Relaxed structures: R-3 CaSnO3(0001) on R-3c LaAlO3(0001)

2 cells of CaSnO3(0001) on 2 of LaAlO3(0001), with [1-210] along [2-1-10]; the film is strained by −2.8% and −2.8% in the plane and +2.6% along its normal. The learned potential PET-MAD placed the film on the substrate, for up to three pairs of terminations. DFT then relaxed up to 6 Å on each side of the interface, with the rest of the substrate held and the rest of the film rigid, and the same atoms of each slab alone.

The interface (18 Al, 16 Ca, 18 La, 102 O and 16 Sn atoms), relaxed in r2SCAN+rVV10:
170
Lattice="-2.6748 4.6329 0 -8.0244 -4.6329 0 0 0 56" pbc="T T F"
O -5.95 2.6 7.269
La -5.327 -2.929 7.53
O -6.594 -0.942 7.693
O -9.304 -0.268 7.832
Al -8.057 -1.295 8.71
Al -5.385 3.041 8.807
O -2.523 -0.035 9.606
O -6.782 -2.535 9.668
O -9.333 -2.216 9.693
O -4.148 -2.184 9.73
La -10.658 -0.005 9.687
O -4.114 2.171 9.663
La -5.385 -0.006 9.773
O -7.773 -0.012 9.942
Al -2.652 1.532 10.661
Al -5.378 -3.07 10.853
O -3.944 0.643 11.845
O -2.798 3.088 11.846
La -8.071 -1.582 11.903
O -5.556 -1.486 11.855
La -2.634 -1.514 11.944
O -9.307 0.681 11.931
O -1.303 0.866 11.885
O -6.605 1.007 11.958
Al -5.362 0.017 12.976
Al 0 0.002 12.967
O -7.874 -3.089 14.065
La -5.35 -3.089 14.065
O -9.437 -0.902 14.065
O -4.087 -0.902 14.065
O -6.762 -0.642 14.065
O -1.413 -0.642 14.065
O -5.199 1.544 14.065
La -2.675 1.544 14.065
Al -8.024 -1.544 15.154
Al -2.675 -1.544 15.154
O -6.612 -2.186 16.243
O -8.175 0 16.243
La -5.35 0 16.243
O -2.825 0 16.243
La 0 0 16.243
O -6.612 2.186 16.243
O -1.262 2.186 16.243
O -3.937 2.447 16.243
Al -5.35 -3.089 17.332
Al -2.675 1.544 17.332
O -6.762 -3.73 18.42
La -8.024 -1.544 18.42
O -5.199 -1.544 18.42
La -2.675 -1.544 18.42
O -6.762 0.642 18.42
O -1.413 0.642 18.42
O -4.087 0.902 18.42
O -2.524 3.089 18.42
Al -5.35 0 19.509
Al 0 0 19.509
O -8.175 -3.089 20.598
La -5.35 -3.089 20.598
O -6.612 -0.902 20.598
O -9.287 -0.642 20.598
O -3.937 -0.642 20.598
O -5.5 1.544 20.598
La -2.675 1.544 20.598
O -3.937 3.73 20.598
Al -8.016 -1.546 21.716
Al -5.328 3.09 21.675
La -5.377 -0.015 22.718
O -2.466 -0.007 22.733
O -4.073 2.165 22.729
La -7.992 -4.613 22.775
O -6.709 -2.442 22.772
O -9.414 -2.178 22.8
O -7.853 0.002 22.841
O -4.054 -2.164 22.86
Al -2.648 1.513 23.864
Al -5.361 -3.094 24.015
O -3.945 0.539 24.746
La -2.636 -1.503 24.827
O -1.235 0.841 24.918
O -2.943 3.023 24.894
La -8.077 -1.626 25.026
O -9.366 0.633 24.969
O -5.582 -1.529 25.064
O -6.574 0.97 25.068
Al -5.271 0.042 25.79
Al -2.582 4.4 25.976
O -9.318 -1.213 26.958
O -4.578 0.309 27.32
O -0.949 -0.09 27.38
La -2.51 1.456 27.93
Ca -9.932 0.069 29.009
Ca -5.309 -0.367 29.274
O -6.047 -2.389 29.839
O -8.795 -3.149 29.936
O -7.922 -0.291 29.891
O -3.115 -0.001 29.979
O -5.93 1.622 29.956
O -3.137 2.864 29.978
Sn -7.598 -1.881 31.035
Sn -4.952 3.019 30.954
Sn -7.535 1.265 31.22
Sn -2.324 1.431 31.305
O -6.622 -3.172 32.319
O -3.915 -1.879 32.276
O -6.841 -0.349 32.294
O -1.675 -0.196 32.34
O -4.024 1.707 32.341
O -9.184 -1.901 32.361
Ca -10.327 -0.217 33.346
Ca -4.886 -0.162 33.33
Ca -7.586 -1.727 34.168
Ca -4.958 2.9 34.163
O -8.534 -3.523 35.167
O -5.596 -1.644 35.17
O -8.689 -0.029 35.167
O -3.34 -0.029 35.167
O -5.859 1.11 35.167
O -2.921 2.989 35.17
Sn -7.604 1.357 36.182
Sn -2.255 1.357 36.182
Sn -10.28 -0.188 36.531
Sn -4.931 -0.188 36.531
O -6.521 -3.435 37.546
O -9.616 -1.82 37.543
O -4.266 -1.82 37.543
O -6.676 0.058 37.544
O -1.326 0.058 37.544
O -3.846 1.198 37.546
Ca -7.603 -1.732 38.547
Ca -4.928 2.901 38.547
Ca -7.607 1.357 39.382
Ca -2.258 1.357 39.382
O -8.271 -3.188 40.386
O -6.015 -1.573 40.382
O -8.534 -0.434 40.383
O -3.184 -0.434 40.383
O -5.596 1.445 40.386
O -3.34 3.06 40.382
Sn -10.279 -0.187 41.398
Sn -4.93 -0.187 41.398
Sn -7.606 -1.732 41.746
Sn -4.931 2.901 41.746
O -6.941 -3.364 42.758
O -9.351 -1.486 42.76
O -4.001 -1.486 42.76
O -6.521 -0.346 42.761
O -1.171 -0.346 42.761
O -4.266 1.269 42.758
Ca -7.603 1.356 43.762
Ca -2.254 1.356 43.762
Ca -10.279 -0.188 44.592
Ca -4.929 -0.188 44.592
O -8.662 -3.108 45.594
O -5.883 -1.963 45.594
O -8.264 -0.127 45.595
O -2.914 -0.127 45.595
O -5.987 1.525 45.594
O -3.208 2.67 45.594
Sn -7.602 -1.732 46.698
Sn -4.928 2.9 46.698
Sn -7.603 1.356 46.895
Sn -2.254 1.356 46.895
O -6.638 -3.065 47.961
O -9.241 -1.9 47.96
O -3.892 -1.9 47.96
O -6.933 -0.229 47.962
O -1.583 -0.229 47.962
O -3.963 1.568 47.961
Ca -10.278 -0.188 48.735
Ca -4.929 -0.188 48.735

The strained slab of R-3 CaSnO3(0001) alone (16 Ca, 48 O and 16 Sn atoms), relaxed in r2SCAN+rVV10:
80
Lattice="-2.6748 4.6329 0 -8.0244 -4.6329 0 0 0 33.6" pbc="T T F"
Ca -10.277 -0.186 7.064
Ca -4.931 -0.189 7.064
O -8.647 -3.095 7.791
O -5.904 -1.955 7.79
O -8.261 -0.149 7.79
O -2.916 -0.148 7.792
O -5.97 1.539 7.79
O -3.228 2.684 7.793
Sn -7.604 -1.733 8.867
Sn -4.93 2.902 8.867
Sn -7.603 1.356 9.055
Sn -2.256 1.358 9.055
O -6.651 -3.055 10.157
O -9.225 -1.897 10.158
O -3.876 -1.897 10.158
O -6.935 -0.246 10.157
O -1.588 -0.244 10.158
O -3.976 1.58 10.159
Ca -10.28 -0.188 11.176
Ca -4.928 -0.187 11.176
Ca -7.604 -1.731 12.005
Ca -4.93 2.901 12.005
O -8.531 -3.523 13.002
O -5.593 -1.644 13.006
O -8.686 -0.029 13.002
O -3.336 -0.029 13.002
O -5.856 1.11 13.002
O -2.918 2.989 13.006
Sn -7.601 1.357 14.017
Sn -2.252 1.357 14.017
Sn -10.277 -0.188 14.366
Sn -4.927 -0.188 14.366
O -6.518 -3.435 15.381
O -9.612 -1.82 15.378
O -4.263 -1.82 15.378
O -6.673 0.058 15.379
O -1.323 0.058 15.379
O -3.843 1.198 15.381
Ca -7.6 -1.732 16.382
Ca -4.925 2.901 16.382
Ca -7.604 1.357 17.217
Ca -2.254 1.357 17.217
O -8.268 -3.188 18.221
O -6.011 -1.573 18.218
O -8.531 -0.434 18.218
O -3.181 -0.434 18.218
O -5.593 1.445 18.221
O -3.336 3.06 18.218
Sn -10.276 -0.187 19.233
Sn -4.926 -0.187 19.233
Sn -7.602 -1.732 19.581
Sn -4.927 2.901 19.581
O -6.937 -3.364 20.594
O -9.347 -1.486 20.595
O -3.998 -1.486 20.595
O -6.518 -0.346 20.597
O -1.168 -0.346 20.597
O -4.263 1.269 20.594
Ca -7.6 1.356 21.597
Ca -2.25 1.356 21.597
Ca -10.275 -0.188 22.427
Ca -4.926 -0.188 22.427
O -8.658 -3.108 23.429
O -5.88 -1.963 23.429
O -8.26 -0.127 23.43
O -2.911 -0.127 23.43
O -5.984 1.525 23.429
O -3.205 2.67 23.429
Sn -7.599 -1.732 24.533
Sn -4.924 2.9 24.533
Sn -7.6 1.356 24.73
Sn -2.25 1.356 24.73
O -6.634 -3.065 25.797
O -9.238 -1.9 25.795
O -3.888 -1.9 25.795
O -6.929 -0.229 25.797
O -1.579 -0.229 25.797
O -3.959 1.568 25.797
Ca -10.275 -0.188 26.57
Ca -4.925 -0.188 26.57
